Relaxed point defects in Mg2CdZn2S5 (I-4m2)

Each is one defect in a periodic cell, named by the atoms that it adds and removes. Nearby atoms may have rearranged, and its site needn't be the most stable one. Unless it was free, the lattice is the bulk crystal's, which may come from another functional.

One S vacancy (Cd9Mg18S44Zn18, charge +2), relaxed in r2SCAN:
89
Lattice="11.8345 0 0 0 11.8345 0 5.9173 5.9173 14.0627" pbc="T T T"
Cd 11.835 3.953 0.006
Cd 11.834 11.828 0.006
S 3.942 1.973 1.602
S 7.893 1.972 1.603
S 11.833 1.974 1.583
S 3.957 5.918 1.565
S 7.876 5.916 1.564
S 11.833 5.92 1.597
S 3.957 9.865 1.565
S 7.877 9.864 1.565
S 11.832 9.859 1.595
Mg 1.955 1.971 2.976
Mg 5.917 1.971 3.003
Mg 9.878 1.972 2.981
Mg 2.001 5.941 2.962
Mg 5.916 5.928 2.987
Mg 9.83 5.941 2.964
Mg 2 9.835 2.962
Mg 9.831 9.836 2.964
Mg 5.917 9.85 2.988
S 1.983 3.948 4.437
S 9.854 3.949 4.442
S 5.916 3.954 4.427
S 1.977 7.888 4.447
S 5.921 7.888 4.433
S 9.869 7.888 4.448
S 1.985 11.828 4.438
S 5.915 11.823 4.431
S 9.85 11.829 4.443
Zn 11.838 4.452 5.404
Zn 11.837 11.325 5.401
Zn 3.975 3.991 5.733
Zn 7.857 3.993 5.734
Zn 3.963 7.884 5.722
Zn 7.883 7.885 5.719
Zn 11.842 7.888 5.73
Zn 3.975 11.778 5.74
Zn 7.857 11.778 5.74
S 3.961 5.92 7.027
S 7.879 5.923 7.026
S 3.96 9.846 7.03
S 7.884 9.846 7.028
S 3.982 13.804 6.979
S 7.852 13.805 6.977
S 11.834 5.955 7.081
S 11.833 9.822 7.078
Zn 5.921 5.921 8.34
Zn 9.809 5.946 8.32
Zn 13.862 5.948 8.313
Zn 5.924 9.845 8.338
Zn 9.812 9.826 8.324
Zn 13.86 9.828 8.314
Zn 5.918 13.799 8.326
Zn 9.354 13.802 8.654
Zn 14.313 13.805 8.656
S 5.916 7.886 9.624
S 9.854 7.886 9.631
S 13.816 7.889 9.624
S 5.916 11.832 9.611
S 9.858 11.821 9.619
S 13.811 11.821 9.616
S 5.916 15.771 9.61
S 9.856 15.787 9.616
S 13.81 15.791 9.614
Mg 7.878 7.889 11.069
Mg 11.836 7.89 11.055
Mg 15.788 7.888 11.069
Mg 7.865 11.805 11.094
Mg 15.803 11.804 11.095
Mg 11.835 11.85 11.079
Mg 7.864 15.81 11.093
Mg 11.833 15.763 11.078
Mg 15.802 15.81 11.093
S 7.89 5.93 12.493
S 11.834 5.914 12.455
S 15.778 5.929 12.493
S 7.891 9.849 12.492
S 15.778 9.848 12.492
S 11.834 9.865 12.456
S 7.886 13.808 12.46
S 11.833 13.807 12.474
S 15.781 13.808 12.46
Cd 9.875 5.932 14.06
Cd 13.793 5.931 14.06
Cd 13.794 9.849 14.06
Cd 9.875 9.851 14.06
Cd 5.916 13.807 14.059
Cd 9.853 13.809 14.051
Cd 13.813 13.808 14.051

One S vacancy (Cd9Mg18S44Zn18, charge -2), relaxed in r2SCAN:
89
Lattice="11.8345 0 0 0 11.8345 0 5.9173 5.9173 14.0627" pbc="T T T"
Cd 7.99 0.045 0.003
Cd 7.939 3.924 0.012
Cd 11.839 7.851 0.083
Cd 11.786 3.047 0.575
S 11.838 5.764 1.5
S 11.839 9.993 1.467
S 3.944 5.924 1.589
S 7.89 5.924 1.602
S 3.95 9.873 1.562
S 7.891 9.869 1.577
S 3.798 1.991 1.65
S 7.992 1.982 1.661
Mg 1.582 2.093 2.927
Mg 1.927 9.902 2.929
Mg 9.916 9.917 2.939
Mg 5.893 1.992 2.954
Mg 10.168 2.147 2.991
Mg 1.917 5.912 2.964
Mg 5.913 5.917 3.007
Mg 9.925 5.915 2.972
Mg 5.917 9.868 2.983
S 1.942 11.89 4.35
S 5.906 3.943 4.447
S 1.96 7.92 4.39
S 5.914 7.901 4.435
S 9.879 7.93 4.399
S 5.901 11.852 4.404
S 9.869 11.902 4.371
S 1.99 3.99 4.476
S 9.818 4.03 4.529
Zn 3.938 3.955 5.749
Zn 11.838 3.964 5.728
Zn 3.92 7.9 5.711
Zn 7.909 7.906 5.713
Zn 11.84 7.912 5.718
Zn 3.903 11.859 5.664
Zn 7.9 11.857 5.669
Zn 11.83 11.859 5.664
Zn 7.859 3.968 5.774
S 3.946 5.945 7.038
S 11.847 5.951 7.036
S 3.933 9.885 6.992
S 7.89 9.887 6.997
S 11.839 9.898 7.006
S 3.931 13.79 7.02
S 7.879 13.792 7.023
S 11.841 13.794 7.016
S 7.878 5.958 7.054
Zn 9.867 5.944 8.332
Zn 13.815 5.945 8.345
Zn 5.91 9.868 8.306
Zn 9.862 9.877 8.306
Zn 13.809 9.871 8.318
Zn 5.901 13.768 8.313
Zn 9.869 13.775 8.303
Zn 13.801 13.79 8.331
Zn 5.909 5.951 8.353
S 5.912 7.919 9.63
S 9.866 7.925 9.62
S 13.825 7.919 9.644
S 5.904 11.814 9.633
S 9.845 11.823 9.641
S 5.907 15.754 9.575
S 9.901 15.758 9.566
S 13.787 15.773 9.604
S 13.83 11.82 9.655
Mg 7.911 15.681 10.972
Mg 15.772 15.71 11.03
Mg 7.888 7.904 11.108
Mg 11.836 7.908 11.077
Mg 15.799 7.886 11.143
Mg 7.862 11.737 11.123
Mg 11.832 11.827 11.072
Mg 11.83 15.82 11.076
Mg 15.808 11.723 11.158
S 8.042 5.81 12.284
S 15.759 5.825 12.389
S 11.861 5.95 12.523
S 11.824 9.871 12.523
S 7.868 13.764 12.46
S 11.834 13.821 12.473
S 15.795 13.76 12.478
S 7.757 9.823 12.576
S 15.893 9.8 12.629
Cd 6.049 6.32 13.96
Cd 9.832 13.805 14.046
Cd 9.803 5.975 14.058
Cd 9.763 9.845 14.05
Cd 13.827 13.803 14.059

One S vacancy (Cd9Mg18S44Zn18, charge -1, atomic moments summing to 0.4 μB), relaxed in r2SCAN:
89
Lattice="11.8345 0 0 0 11.8345 0 5.9173 5.9173 14.0627" pbc="T T T"
Cd 0.03 0.408 0.058
Cd 11.834 7.826 0.067
Cd 11.83 3.193 0.392
S 11.828 5.72 1.508
S 11.839 9.981 1.475
S 3.826 1.986 1.627
S 7.993 1.988 1.632
S 3.936 5.921 1.588
S 7.888 5.923 1.59
S 3.947 9.875 1.57
S 7.894 9.874 1.574
Mg 1.699 2.05 2.946
Mg 5.908 1.989 2.957
Mg 10.104 2.063 2.971
Mg 1.923 5.907 2.973
Mg 5.912 5.92 3.002
Mg 9.901 5.913 2.976
Mg 1.938 9.894 2.95
Mg 5.919 9.869 2.989
Mg 9.904 9.9 2.952
S 5.914 3.942 4.432
S 1.957 7.908 4.394
S 5.915 7.899 4.431
S 9.88 7.915 4.4
S 1.947 11.877 4.376
S 5.914 11.854 4.407
S 9.882 11.879 4.387
S 1.975 3.969 4.458
S 9.845 3.983 4.473
Zn 3.945 3.945 5.734
Zn 7.876 3.95 5.749
Zn 11.833 3.949 5.739
Zn 3.926 7.896 5.711
Zn 7.905 7.897 5.712
Zn 11.839 7.903 5.724
Zn 3.924 11.862 5.681
Zn 7.903 11.86 5.687
Zn 11.837 11.857 5.702
S 3.942 5.93 7.021
S 7.89 5.935 7.028
S 11.841 5.934 7.032
S 3.934 9.883 6.99
S 7.893 9.882 6.993
S 11.835 9.885 7.014
S 3.939 13.8 7.024
S 7.892 13.8 7.03
S 11.838 13.802 7.043
Zn 5.914 5.935 8.322
Zn 9.863 5.931 8.326
Zn 13.815 5.93 8.333
Zn 5.911 9.869 8.298
Zn 9.857 9.876 8.31
Zn 13.811 9.874 8.314
Zn 5.912 13.787 8.322
Zn 9.863 13.795 8.337
Zn 13.813 13.794 8.341
S 5.913 7.906 9.609
S 9.856 7.911 9.619
S 13.818 7.91 9.625
S 5.91 11.82 9.623
S 9.837 11.823 9.647
S 5.915 15.772 9.591
S 9.867 15.78 9.612
S 13.808 15.78 9.62
S 13.829 11.822 9.651
Mg 7.881 15.74 11.042
Mg 7.882 7.895 11.086
Mg 11.835 7.91 11.058
Mg 15.789 7.892 11.098
Mg 7.854 11.762 11.117
Mg 11.831 11.835 11.062
Mg 15.808 11.757 11.128
Mg 15.792 15.746 11.056
Mg 11.835 15.807 11.062
S 7.906 5.873 12.422
S 15.797 5.876 12.443
S 11.847 5.944 12.497
S 11.828 9.872 12.503
S 7.87 13.776 12.481
S 11.834 13.822 12.472
S 15.795 13.776 12.486
S 7.777 9.818 12.563
S 15.881 9.813 12.578
Cd 9.823 5.952 14.048
Cd 9.796 9.858 14.044
Cd 13.853 9.859 14.049
Cd 13.869 5.951 14.053
Cd 9.848 13.808 14.054
Cd 13.817 13.809 14.058

One Mg vacancy (Cd9Mg17S45Zn18, charge -2), relaxed in r2SCAN:
89
Lattice="11.8345 0 0 0 11.8345 0 5.9173 5.9173 14.0627" pbc="T T T"
S 3.938 1.982 1.584
S 7.894 1.983 1.582
S 11.833 1.976 1.588
S 3.934 5.919 1.578
S 7.9 5.92 1.578
S 11.834 5.919 1.595
S 3.938 9.856 1.583
S 7.896 9.858 1.583
S 11.834 9.863 1.588
Mg 1.975 1.972 3.009
Mg 5.917 1.973 2.995
Mg 9.855 1.972 3.008
Mg 1.982 5.918 2.999
Mg 5.917 5.919 2.971
Mg 9.851 5.917 2.999
Mg 1.976 9.861 3.009
Mg 5.917 9.863 2.995
Mg 9.857 9.862 3.009
S 1.969 3.948 4.442
S 9.859 3.947 4.44
S 5.918 3.952 4.429
S 1.971 7.886 4.445
S 5.92 7.885 4.432
S 9.86 7.887 4.442
S 1.968 11.834 4.445
S 5.914 11.835 4.437
S 9.858 11.835 4.445
Zn 3.948 3.941 5.74
Zn 7.885 3.941 5.744
Zn 3.951 7.895 5.743
Zn 7.887 7.894 5.749
Zn 11.83 3.939 5.758
Zn 11.831 7.901 5.76
Zn 3.944 11.838 5.756
Zn 7.883 11.837 5.756
Zn 11.83 11.838 5.773
S 3.947 5.917 7.033
S 7.892 5.916 7.036
S 11.838 5.919 7.035
S 3.95 9.858 7.031
S 7.893 9.859 7.032
S 11.838 9.858 7.032
S 3.949 13.816 7.032
S 7.886 13.814 7.031
S 11.833 13.817 7.029
Zn 5.919 5.914 8.332
Zn 5.923 9.89 8.33
Zn 5.919 13.788 8.333
Zn 9.871 5.911 8.353
Zn 13.805 5.912 8.355
Zn 9.873 9.949 8.388
Zn 13.806 9.952 8.386
Zn 9.865 13.719 8.381
Zn 13.799 13.719 8.383
S 5.917 7.893 9.622
S 9.862 7.892 9.613
S 13.806 7.893 9.614
S 5.917 15.78 9.629
S 9.861 15.771 9.617
S 13.806 15.771 9.618
S 5.918 11.838 9.651
S 9.913 11.837 9.655
S 13.755 11.837 9.658
Mg 7.97 11.837 11.027
Mg 15.7 11.837 11.026
Mg 7.903 7.908 11.052
Mg 15.765 7.908 11.054
Mg 11.833 7.976 11.087
Mg 11.832 15.69 11.088
Mg 7.903 15.764 11.056
Mg 15.765 15.765 11.057
S 11.834 5.917 12.439
S 11.833 9.941 12.419
S 11.834 13.724 12.418
S 7.892 5.92 12.474
S 15.775 5.92 12.475
S 7.889 9.864 12.487
S 15.779 9.864 12.487
S 7.891 13.809 12.488
S 15.78 13.808 12.488
Cd 5.917 9.875 14.045
Cd 9.962 9.87 13.993
Cd 13.706 9.873 13.992
Cd 5.918 13.799 14.045
Cd 9.963 13.804 13.994
Cd 13.707 13.805 13.992
Cd 5.916 5.92 14.055
Cd 9.891 5.92 14.052
Cd 13.777 5.921 14.053

One interstitial S atom (Cd9Mg18S46Zn18, charge -2), loosely relaxed in r2SCAN:
91
Lattice="11.8345 0 0 0 11.8345 0 5.9173 5.9173 14.0627" pbc="T T T"
Cd 3.972 4.002 0.054
Cd 11.81 4.001 0.053
Cd 3.943 7.895 0.065
Cd 7.889 7.914 0.111
Cd 11.836 7.895 0.067
Cd 3.973 11.786 0.054
Cd 11.811 11.787 0.054
S 7.889 5.632 1.252
S 7.89 10.191 1.257
S 7.891 1.993 1.543
S 3.939 1.977 1.583
S 11.841 1.977 1.583
S 3.987 5.942 1.661
S 11.793 5.941 1.661
S 3.988 9.848 1.662
S 11.793 9.849 1.661
Mg 1.972 1.973 3.02
Mg 5.938 1.982 2.985
Mg 9.843 1.983 2.985
Mg 6.097 6.146 3.032
Mg 9.683 6.146 3.032
Mg 6.098 9.658 3.036
Mg 9.684 9.657 3.035
Mg 1.972 5.951 3.056
S 7.893 7.907 3.137
Mg 1.972 9.831 3.056
S 5.92 4.005 4.382
S 9.857 4.005 4.382
S 5.921 11.796 4.386
S 9.856 11.796 4.382
S 1.971 3.949 4.452
S 1.974 7.891 4.52
S 1.97 11.835 4.453
S 5.512 7.897 4.748
S 10.269 7.897 4.748
Zn 7.891 7.897 5.518
Zn 3.974 3.98 5.717
Zn 7.889 3.963 5.674
Zn 11.801 3.98 5.717
Zn 3.973 11.816 5.72
Zn 7.891 11.839 5.679
Zn 11.8 11.816 5.719
Zn 3.728 7.889 6.01
Zn 12.054 7.89 6.01
S 7.892 5.926 6.955
S 7.891 9.87 6.957
S 3.955 13.816 7.013
S 7.894 13.819 6.979
S 11.827 13.816 7.01
S 3.891 5.841 7.167
S 11.889 5.841 7.163
S 3.892 9.947 7.162
S 11.891 9.947 7.159
Zn 5.965 5.908 8.276
Zn 9.819 5.91 8.276
Zn 5.963 9.887 8.279
Zn 9.822 9.886 8.275
Zn 5.94 13.819 8.294
Zn 9.847 13.82 8.295
Zn 13.806 13.816 8.302
Zn 13.805 5.822 8.467
Zn 13.806 9.96 8.465
S 5.996 7.897 9.555
S 9.788 7.898 9.555
S 13.81 7.893 9.643
S 5.949 11.86 9.61
S 9.832 11.859 9.608
S 5.948 15.775 9.613
S 9.832 15.776 9.613
S 13.809 11.925 9.717
S 13.808 15.701 9.724
Mg 11.759 7.902 10.939
Mg 15.86 7.902 10.94
Mg 7.892 7.89 11.093
Mg 7.891 11.842 11.08
Mg 11.788 11.886 11.07
Mg 15.828 11.887 11.073
Mg 7.889 15.772 11.083
Mg 11.787 15.753 11.074
Mg 15.828 15.753 11.076
S 11.729 5.967 12.364
S 15.888 5.967 12.365
S 11.729 9.839 12.363
S 15.886 9.838 12.364
S 7.892 5.907 12.516
S 7.891 9.874 12.516
S 7.889 13.806 12.515
S 11.807 13.819 12.516
S 15.807 13.819 12.518
Cd 13.808 6.14 13.783
Cd 13.806 9.682 13.782

One interstitial S atom (Cd9Mg18S46Zn18, charge -1, atomic moments summing to 0.7 μB), loosely relaxed in r2SCAN:
91
Lattice="11.8345 0 0 0 11.8345 0 5.9173 5.9173 14.0627" pbc="T T T"
Cd 3.961 3.993 0.049
Cd 7.888 7.904 0.014
Cd 3.963 11.801 0.049
Cd 11.817 3.994 0.051
Cd 3.935 7.895 0.055
Cd 11.845 7.897 0.058
Cd 11.82 11.8 0.05
S 7.882 5.683 1.281
S 7.899 10.123 1.281
S 7.889 1.985 1.536
S 3.941 1.98 1.59
S 11.838 1.98 1.589
S 3.974 5.942 1.656
S 11.79 5.943 1.658
S 3.983 9.851 1.654
S 11.801 9.852 1.658
Mg 1.971 1.978 3.02
Mg 5.934 1.979 2.987
Mg 9.845 1.982 2.985
Mg 6.058 6.086 3.013
Mg 9.706 6.096 3.02
Mg 6.065 9.709 3.014
Mg 9.718 9.706 3.02
Mg 1.965 5.944 3.053
Mg 1.975 9.845 3.054
S 7.876 7.905 3.159
S 5.924 3.997 4.389
S 9.852 4.001 4.387
S 5.924 11.796 4.391
S 9.856 11.799 4.387
S 1.97 3.952 4.456
S 1.982 7.894 4.53
S 1.97 11.839 4.454
S 5.558 7.893 4.713
S 10.231 7.899 4.714
Zn 7.899 7.896 5.616
Zn 3.969 3.97 5.719
Zn 7.891 3.953 5.682
Zn 11.805 3.973 5.719
Zn 3.967 11.82 5.719
Zn 7.893 11.847 5.68
Zn 11.807 11.821 5.719
Zn 3.753 7.889 6.027
Zn 12.038 7.892 6.02
S 7.895 5.926 6.968
S 7.898 9.871 6.963
S 3.953 13.813 7.009
S 7.891 13.817 6.983
S 11.828 13.815 7.007
S 11.885 9.94 7.147
S 3.903 5.846 7.155
S 11.881 5.85 7.151
S 3.905 9.939 7.15
Zn 5.96 5.913 8.297
Zn 9.829 5.912 8.298
Zn 5.963 9.889 8.292
Zn 9.833 9.889 8.295
Zn 5.933 13.818 8.294
Zn 9.849 13.82 8.291
Zn 13.806 13.818 8.301
Zn 13.806 5.838 8.458
Zn 13.809 9.953 8.457
S 5.986 7.903 9.562
S 9.796 7.901 9.564
S 13.809 7.897 9.643
S 5.948 11.859 9.606
S 9.832 11.862 9.605
S 5.948 15.776 9.607
S 9.831 15.776 9.608
S 13.809 11.918 9.703
S 13.808 15.713 9.708
Mg 11.767 7.9 10.958
Mg 15.851 7.901 10.958
Mg 7.89 7.895 11.094
Mg 7.89 11.844 11.078
Mg 11.791 11.874 11.058
Mg 15.825 11.874 11.063
Mg 7.889 15.779 11.079
Mg 11.789 15.762 11.061
Mg 15.825 15.761 11.064
S 11.743 5.958 12.383
S 15.876 5.959 12.383
S 11.741 9.843 12.381
S 15.872 9.843 12.384
S 7.891 5.911 12.514
S 7.888 9.878 12.514
S 7.889 13.811 12.507
S 11.795 13.817 12.496
S 15.82 13.817 12.5
Cd 13.809 6.108 13.802
Cd 13.806 9.698 13.804

One interstitial Mg atom (Cd9Mg19S45Zn18, charge +2), loosely relaxed in r2SCAN:
91
Lattice="11.8345 0 0 0 11.8345 0 5.9173 5.9173 14.0627" pbc="T T T"
Cd 3.943 0.02 0.002
Cd 0.216 0.216 0.001
Cd 3.948 3.947 0
Cd 0.215 7.67 0
Cd 7.669 7.671 0.002
Cd 3.943 7.872 0.001
Mg 9.86 9.861 -0.001
S 7.964 9.861 1.484
S 11.757 9.861 1.485
S 3.944 1.974 1.586
S 7.886 2.02 1.647
S 11.839 2.02 1.647
S 3.943 5.918 1.585
S 7.885 5.867 1.647
S 11.837 5.867 1.645
S 3.943 9.863 1.561
Mg 2.002 5.901 3.049
Mg 5.885 5.899 3.049
Mg 1.988 9.859 3.011
Mg 5.9 9.859 3.009
Mg 2.003 1.987 3.052
Mg 5.886 1.988 3.05
Mg 9.862 1.978 3.07
Mg 9.862 5.908 3.069
Mg 9.861 9.859 3.167
S 1.969 7.903 4.427
S 5.927 7.902 4.424
S 1.967 11.818 4.425
S 5.928 11.818 4.423
S 1.978 3.945 4.472
S 5.904 3.944 4.473
S 9.857 3.943 4.477
S 9.863 7.875 4.485
S 9.863 11.845 4.483
Zn 3.95 7.9 5.732
Zn 3.949 11.821 5.729
Zn 3.939 3.946 5.767
Zn 7.877 3.947 5.759
Zn 11.837 3.948 5.756
Zn 7.87 7.896 5.767
Zn 11.858 7.897 5.766
Zn 7.87 11.839 5.766
Zn 11.857 11.836 5.766
S 3.939 5.933 7.026
S 7.882 5.924 7.031
S 11.834 5.924 7.028
S 3.944 9.861 7.031
S 7.872 9.867 7.036
S 11.852 9.866 7.04
S 3.939 13.789 7.022
S 7.882 13.805 7.034
S 11.834 13.805 7.029
Zn 5.911 5.936 8.295
Zn 9.858 5.929 8.302
Zn 13.801 5.936 8.296
Zn 5.906 9.856 8.329
Zn 9.86 9.867 8.294
Zn 13.819 9.857 8.333
Zn 5.908 13.78 8.294
Zn 9.859 13.803 8.305
Zn 13.802 13.782 8.295
S 5.904 7.88 9.637
S 9.861 7.902 9.588
S 13.822 7.878 9.639
S 5.903 11.837 9.635
S 9.861 11.829 9.589
S 13.823 11.838 9.637
S 5.928 15.776 9.575
S 9.859 15.783 9.585
S 13.794 15.777 9.576
Mg 15.778 15.778 10.893
Mg 7.906 7.92 11.013
Mg 11.817 7.92 11.011
Mg 7.905 11.802 11.012
Mg 11.818 11.801 11.01
Mg 7.894 15.778 10.992
Mg 11.825 15.778 10.99
Mg 15.781 7.904 11.052
Mg 15.781 11.817 11.052
S 7.937 5.919 12.415
S 11.783 5.919 12.413
S 7.935 13.802 12.416
S 11.784 13.801 12.413
S 7.892 9.861 12.477
S 11.836 9.861 12.476
S 15.781 9.861 12.5
S 15.778 5.839 12.576
S 15.778 13.881 12.577
Cd 13.587 6.135 14.06
Cd 5.938 9.861 14.059
Cd 13.791 9.861 14.06

One interstitial Mg atom (Cd9Mg19S45Zn18, charge +1, atomic moments summing to 0.5 μB), relaxed in r2SCAN:
91
Lattice="11.8345 0 0 0 11.8345 0 5.9173 5.9173 14.0627" pbc="T T T"
Cd 3.941 0.018 0.002
Cd 0.203 0.205 -0.001
Cd 7.676 0.205 -0.001
Cd 3.947 3.946 -0.001
Cd 0.204 7.678 -0.001
Cd 7.675 7.677 0
Cd 3.941 7.874 0.001
Mg 9.861 9.862 -0.001
S 7.971 9.859 1.517
S 11.752 9.858 1.519
S 3.945 1.976 1.595
S 3.945 5.915 1.594
S 3.944 9.863 1.575
S 7.883 2.027 1.66
S 11.843 2.027 1.66
S 7.883 5.856 1.661
S 11.842 5.856 1.66
Mg 1.98 9.86 3.008
Mg 5.91 9.86 3.007
Mg 2.003 1.99 3.054
Mg 5.887 1.991 3.053
Mg 9.863 1.984 3.067
Mg 2.003 5.899 3.052
Mg 5.887 5.898 3.052
Mg 9.863 5.904 3.069
Mg 9.862 9.86 3.18
S 1.973 7.902 4.432
S 5.924 7.902 4.43
S 1.971 11.819 4.431
S 5.924 11.82 4.429
S 1.98 3.945 4.482
S 5.9 3.945 4.484
S 9.856 3.943 4.488
S 9.864 7.868 4.495
S 9.862 11.854 4.493
Zn 3.95 7.9 5.733
Zn 3.949 11.823 5.731
Zn 3.938 3.948 5.774
Zn 7.876 3.947 5.76
Zn 11.837 3.948 5.757
Zn 7.87 7.894 5.764
Zn 11.861 7.897 5.762
Zn 7.869 11.84 5.763
Zn 11.858 11.839 5.761
S 3.94 5.936 7.03
S 7.882 5.925 7.031
S 11.835 5.926 7.028
S 3.945 9.862 7.031
S 7.873 9.866 7.032
S 11.853 9.867 7.034
S 3.939 13.79 7.027
S 7.881 13.805 7.034
S 11.835 13.805 7.029
Zn 5.913 5.936 8.298
Zn 9.859 5.929 8.302
Zn 13.801 5.936 8.299
Zn 5.908 9.855 8.328
Zn 9.861 9.866 8.287
Zn 13.819 9.855 8.332
Zn 5.91 13.779 8.298
Zn 9.858 13.801 8.304
Zn 13.801 13.78 8.299
S 5.905 7.882 9.631
S 9.861 7.905 9.578
S 13.821 7.881 9.633
S 5.905 11.833 9.629
S 9.862 11.824 9.579
S 13.822 11.834 9.631
S 5.936 15.775 9.566
S 9.859 15.782 9.573
S 13.786 15.776 9.567
Mg 15.778 15.779 10.881
Mg 7.909 7.919 11.01
Mg 11.816 7.92 11.009
Mg 7.908 11.804 11.009
Mg 11.817 11.804 11.007
Mg 7.9 15.779 10.993
Mg 11.821 15.779 10.991
Mg 15.781 7.896 11.054
Mg 15.781 11.827 11.054
S 7.944 5.924 12.401
S 11.772 5.924 12.4
S 7.943 13.799 12.401
S 11.773 13.799 12.4
S 15.774 5.835 12.542
S 7.895 9.862 12.467
S 11.832 9.862 12.466
S 15.781 9.861 12.486
S 15.775 13.888 12.544
Cd 5.935 9.859 14.059
Cd 13.792 9.859 14.059

One interstitial Cd atom (Cd10Mg18S45Zn18, charge +2), relaxed in r2SCAN:
91
Lattice="11.8345 0 0 0 11.8345 0 5.9173 5.9173 14.0627" pbc="T T T"
Cd 3.945 0.018 0.005
Cd 0.215 0.214 0.001
Cd 3.948 3.946 0
Cd 0.214 7.673 0
Cd 7.672 7.673 0.002
Cd 3.944 7.873 0.004
S 3.945 1.974 1.586
S 7.888 2.018 1.644
S 11.839 2.019 1.644
S 3.944 5.917 1.585
S 7.887 5.867 1.643
S 11.837 5.868 1.642
S 3.944 9.862 1.566
S 7.892 9.861 1.559
S 11.829 9.861 1.56
Mg 2.003 1.988 3.05
Mg 5.888 1.987 3.048
Mg 2.002 5.899 3.048
Mg 5.887 5.898 3.048
Mg 9.863 1.981 3.067
Mg 9.862 5.903 3.066
Mg 2.035 9.86 3.063
Mg 5.853 9.86 3.062
Mg 9.861 9.858 3.174
S 1.969 7.888 4.443
S 5.919 7.888 4.443
S 1.968 11.833 4.443
S 5.919 11.832 4.443
S 1.979 3.944 4.472
S 5.905 3.943 4.472
S 9.857 3.942 4.477
S 9.861 7.866 4.48
S 9.86 11.852 4.479
Zn 3.944 7.893 5.748
Zn 3.943 11.833 5.747
Zn 3.941 3.946 5.767
Zn 7.878 3.946 5.759
Zn 11.837 3.946 5.755
Zn 7.874 7.891 5.766
Zn 11.848 7.89 5.766
Zn 7.874 11.841 5.766
Zn 11.847 11.84 5.766
S 3.94 5.928 7.032
S 7.884 5.922 7.031
S 11.834 5.92 7.028
S 3.943 9.863 7.03
S 7.878 9.866 7.03
S 11.844 9.865 7.03
S 3.941 13.797 7.032
S 7.886 13.806 7.033
S 11.834 13.807 7.03
Zn 5.914 5.932 8.295
Zn 9.859 5.927 8.303
Zn 13.799 5.933 8.296
Zn 5.913 9.863 8.313
Zn 9.86 9.865 8.295
Zn 13.808 9.862 8.313
Zn 5.915 13.79 8.295
Zn 9.86 13.803 8.306
Zn 13.8 13.79 8.296
S 5.918 7.888 9.618
S 9.861 7.901 9.589
S 13.807 7.888 9.619
S 5.918 11.837 9.619
S 9.862 11.827 9.59
S 13.807 11.836 9.619
S 5.937 15.779 9.58
S 9.86 15.783 9.585
S 13.786 15.779 9.58
Mg 15.779 15.778 10.884
Mg 7.906 7.918 11.015
Mg 11.818 7.917 11.012
Mg 15.78 7.95 10.998
Mg 7.907 11.803 11.014
Mg 11.818 11.802 11.012
Mg 15.78 11.771 10.999
Mg 7.899 15.778 10.996
Mg 11.822 15.777 10.993
S 7.936 5.917 12.42
S 11.786 5.916 12.417
S 7.935 13.803 12.42
S 11.787 13.802 12.417
S 15.779 5.911 12.501
S 7.893 9.861 12.477
S 11.836 9.86 12.476
S 15.782 9.86 12.494
S 15.778 13.81 12.501
Cd 13.59 6.133 14.06
Cd 5.937 9.86 14.056
Cd 13.793 9.86 14.056
Cd 15.778 15.777 14.06

S in place of one Mg atom (Cd9Mg17S46Zn18, charge +2), loosely relaxed in r2SCAN:
90
Lattice="11.8345 0 0 0 11.8345 0 5.9173 5.9173 14.0627" pbc="T T T"
Cd 7.917 3.964 0.024
Cd 7.916 7.88 0.03
Cd 3.933 11.828 0.002
Cd 7.911 11.831 0.006
Cd 11.833 11.83 0.009
Cd 3.867 3.949 0.059
Cd 3.869 7.888 0.067
S 3.959 1.963 1.582
S 7.869 1.981 1.567
S 11.832 1.977 1.577
S 3.958 5.914 1.612
S 7.863 5.918 1.599
S 11.827 5.913 1.579
S 3.956 9.869 1.593
S 7.873 9.857 1.577
S 11.831 9.851 1.58
Mg 1.972 1.97 2.994
Mg 5.919 1.966 3.022
Mg 9.853 1.976 2.986
Mg 1.963 5.912 3.012
Mg 9.854 5.914 3.007
Mg 1.968 9.856 3
Mg 5.919 9.858 3.025
Mg 9.857 9.851 2.992
Mg 5.916 5.912 3.066
S 1.984 3.935 4.436
S 9.847 3.937 4.436
S 1.987 7.888 4.437
S 9.848 7.889 4.438
S 1.986 11.832 4.432
S 9.851 11.832 4.418
S 5.917 3.921 4.476
S 5.918 7.902 4.475
S 5.925 11.83 4.459
Zn 3.939 3.941 5.749
Zn 7.892 3.942 5.747
Zn 11.835 3.971 5.676
Zn 11.837 7.849 5.675
Zn 3.942 7.886 5.748
Zn 7.893 7.889 5.746
Zn 3.947 11.83 5.729
Zn 7.904 11.829 5.722
Zn 11.831 11.832 5.664
S 3.945 5.913 7.032
S 7.885 5.915 7.031
S 11.83 5.911 7.014
S 11.836 9.851 6.969
S 11.837 13.807 6.978
S 3.946 9.877 7.057
S 7.914 9.885 7.065
S 3.943 13.783 7.059
S 7.914 13.775 7.066
Zn 9.909 9.644 8.207
Zn 13.78 9.714 8.228
Zn 13.781 13.931 8.24
Zn 9.907 14.005 8.213
Zn 5.914 5.912 8.318
Zn 9.856 5.909 8.283
Zn 13.805 5.907 8.286
Zn 5.925 9.848 8.346
Zn 5.923 13.807 8.35
S 9.853 7.849 9.635
S 5.916 7.883 9.615
S 13.811 7.864 9.615
S 5.934 11.828 9.642
S 13.677 11.815 9.564
S 5.915 15.776 9.615
S 9.857 15.805 9.639
S 13.806 15.789 9.621
S 10.118 11.813 9.697
Mg 11.839 7.828 11.009
S 11.825 11.822 10.968
Mg 11.839 15.837 11.029
Mg 7.865 7.862 11.061
Mg 15.789 7.866 11.052
Mg 7.87 11.832 11.134
Mg 15.776 11.832 11.076
Mg 7.865 15.793 11.06
Mg 15.789 15.791 11.053
S 11.79 9.849 12.441
S 7.888 5.91 12.484
S 11.839 5.926 12.496
S 15.783 5.911 12.477
S 7.89 9.844 12.471
S 15.747 9.855 12.453
S 7.89 13.816 12.475
S 11.789 13.847 12.484
S 15.748 13.805 12.457
Cd 17.725 9.86 14.058
Cd 17.726 13.803 14.06
